Relaxed structures: P4/nmm Ba2OTe(001) on P21/m ZrS3(001)

3 cells of Ba2OTe(001) on 4 of ZrS3(001), with [100] along [100]; the film is strained by +2.0% and −3.8% in the plane and +0.8% along its normal. The learned potential PET-MAD placed the film on the substrate, for up to three pairs of terminations. DFT then relaxed up to 6 Å on each side of the interface, with the rest of the substrate held and the rest of the film rigid, and the same atoms of each slab alone.

The interface (24 Ba, 12 O, 72 S, 12 Te and 24 Zr atoms), relaxed in r2SCAN+rVV10:
144
Lattice="0 5.1429 0 -14.5468 0 0 0 0 57.6" pbc="T T F"
S -13.644 1.978 6.923
S -10.007 1.978 6.923
S -6.37 1.978 6.923
S -2.734 1.978 6.923
S -13.637 5.057 6.916
S -10 5.057 6.916
S -6.364 5.057 6.916
S -2.727 5.057 6.916
Zr -11.821 0.947 8.492
Zr -8.184 0.947 8.492
Zr -4.548 0.947 8.492
Zr -0.911 0.947 8.492
S -11.819 3.519 9.404
S -8.183 3.519 9.404
S -4.546 3.519 9.404
S -0.909 3.519 9.404
S -13.639 0.942 10.356
S -10.002 0.942 10.356
S -6.365 0.942 10.356
S -2.728 0.942 10.356
Zr -13.638 3.515 11.267
Zr -10.001 3.515 11.267
Zr -6.364 3.515 11.267
Zr -2.728 3.515 11.267
S -11.819 2.474 12.827
S -8.183 2.474 12.827
S -4.546 2.474 12.827
S -0.909 2.474 12.827
S -11.819 4.537 12.847
S -8.183 4.537 12.847
S -4.546 4.537 12.847
S -0.909 4.537 12.847
S -13.638 1.086 15.867
S -10.001 1.086 15.867
S -6.364 1.086 15.867
S -2.728 1.086 15.867
S -13.638 3.149 15.887
S -10.001 3.149 15.887
S -6.364 3.149 15.887
S -2.728 3.149 15.887
Zr -11.819 2.108 17.446
Zr -8.183 2.108 17.446
Zr -4.546 2.108 17.446
Zr -0.909 2.108 17.446
S -11.819 4.681 18.343
S -8.183 4.681 18.343
S -4.546 4.681 18.343
S -0.909 4.681 18.343
S -13.638 2.108 19.316
S -10.001 2.108 19.316
S -6.364 2.108 19.316
S -2.728 2.108 19.316
Zr -13.638 4.681 20.213
Zr -10.001 4.681 20.213
Zr -6.364 4.681 20.213
Zr -2.728 4.681 20.213
S -11.819 0.56 21.793
S -8.183 0.56 21.793
S -4.546 0.56 21.793
S -0.909 0.56 21.793
S -11.819 3.64 21.773
S -8.183 3.64 21.773
S -4.546 3.64 21.773
S -0.909 3.64 21.773
S -13.638 2.251 24.813
S -10.001 2.251 24.813
S -6.364 2.251 24.813
S -2.728 2.251 24.813
S -13.638 4.315 24.833
S -10.001 4.315 24.833
S -6.364 4.315 24.833
S -2.728 4.315 24.833
Zr -11.819 3.274 26.393
Zr -8.183 3.274 26.393
Zr -4.546 3.274 26.393
Zr -0.909 3.274 26.393
S -11.819 0.703 27.283
S -8.183 0.703 27.282
S -4.548 0.703 27.296
S -0.907 0.703 27.297
S -13.635 3.273 28.269
S -10.001 3.274 28.266
S -6.366 3.273 28.269
S -2.728 3.272 28.269
Zr -13.619 0.702 29.159
Zr -10 0.703 29.157
Zr -6.383 0.702 29.159
Zr -2.728 0.701 29.155
S -11.815 1.734 30.748
S -8.186 1.734 30.748
S -4.545 1.733 30.744
S -0.91 1.733 30.744
S -11.814 4.811 30.743
S -8.187 4.811 30.743
S -4.547 4.811 30.744
S -0.908 4.811 30.743
Ba -10.026 3.248 33.904
Ba -5.176 3.25 33.938
Ba -0.33 3.25 33.94
Te -2.753 0.678 34.343
Te -12.455 0.677 34.365
Te -7.598 0.677 34.366
O -10.026 3.247 36.317
O -5.18 3.248 36.356
O -0.327 3.247 36.357
Ba -10.027 0.671 37.162
Ba -5.176 0.672 37.177
Ba -0.331 0.672 37.178
Ba -12.448 3.239 37.361
Ba -7.605 3.239 37.361
Ba -2.753 3.239 37.366
O -12.451 0.663 38.184
O -7.602 0.663 38.184
O -2.753 0.663 38.184
Te -10.027 3.235 40.288
Te -5.178 3.235 40.288
Te -0.329 3.235 40.288
Ba -12.452 0.664 40.63
Ba -7.603 0.664 40.63
Ba -2.754 0.664 40.63
Ba -10.028 3.236 43.975
Ba -5.179 3.236 43.975
Ba -0.33 3.236 43.975
Te -12.452 0.665 44.316
Te -7.603 0.665 44.316
Te -2.754 0.665 44.316
O -10.027 3.236 46.421
O -5.178 3.236 46.421
O -0.329 3.236 46.421
Ba -10.029 0.664 47.212
Ba -5.18 0.664 47.212
Ba -0.331 0.664 47.212
Ba -12.457 3.237 47.416
Ba -7.608 3.237 47.416
Ba -2.759 3.237 47.416
O -12.447 0.67 48.23
O -7.598 0.67 48.23
O -2.749 0.67 48.23
Te -10.024 3.241 50.308
Te -5.175 3.241 50.308
Te -0.326 3.241 50.308
Ba -12.445 0.67 50.618
Ba -7.596 0.67 50.618
Ba -2.748 0.67 50.618

The strained slab of P4/nmm Ba2OTe(001) alone (24 Ba, 12 O and 12 Te atoms), relaxed in r2SCAN+rVV10:
48
Lattice="0 5.1429 0 -14.5468 0 0 0 0 30.24" pbc="T T F"
Ba -10.023 3.237 6.804
Ba -5.176 3.239 6.803
Ba -0.326 3.237 6.803
Te -12.45 0.665 7.113
Te -7.601 0.665 7.114
Te -2.753 0.665 7.117
O -10.023 3.237 9.197
O -5.175 3.237 9.193
O -0.326 3.236 9.193
Ba -10.025 0.661 10.009
Ba -5.178 0.661 10.005
Ba -0.328 0.661 10.006
Ba -12.45 3.229 10.208
Ba -7.6 3.229 10.211
Ba -2.752 3.229 10.207
O -12.45 0.652 11.003
O -7.601 0.652 11.003
O -2.753 0.652 11.003
Te -10.027 3.224 13.107
Te -5.178 3.224 13.107
Te -0.329 3.224 13.107
Ba -12.451 0.653 13.449
Ba -7.602 0.653 13.449
Ba -2.753 0.653 13.449
Ba -10.027 3.225 16.794
Ba -5.178 3.225 16.794
Ba -0.329 3.225 16.794
Te -12.451 0.654 17.135
Te -7.602 0.654 17.135
Te -2.753 0.654 17.135
O -10.026 3.225 19.24
O -5.177 3.225 19.24
O -0.329 3.225 19.24
Ba -10.028 0.653 20.031
Ba -5.179 0.653 20.031
Ba -0.331 0.653 20.031
Ba -12.456 3.226 20.236
Ba -7.607 3.226 20.236
Ba -2.759 3.226 20.236
O -12.446 0.659 21.049
O -7.597 0.659 21.049
O -2.748 0.659 21.049
Te -10.023 3.231 23.127
Te -5.174 3.231 23.127
Te -0.325 3.231 23.127
Ba -12.445 0.659 23.437
Ba -7.596 0.659 23.437
Ba -2.747 0.659 23.437
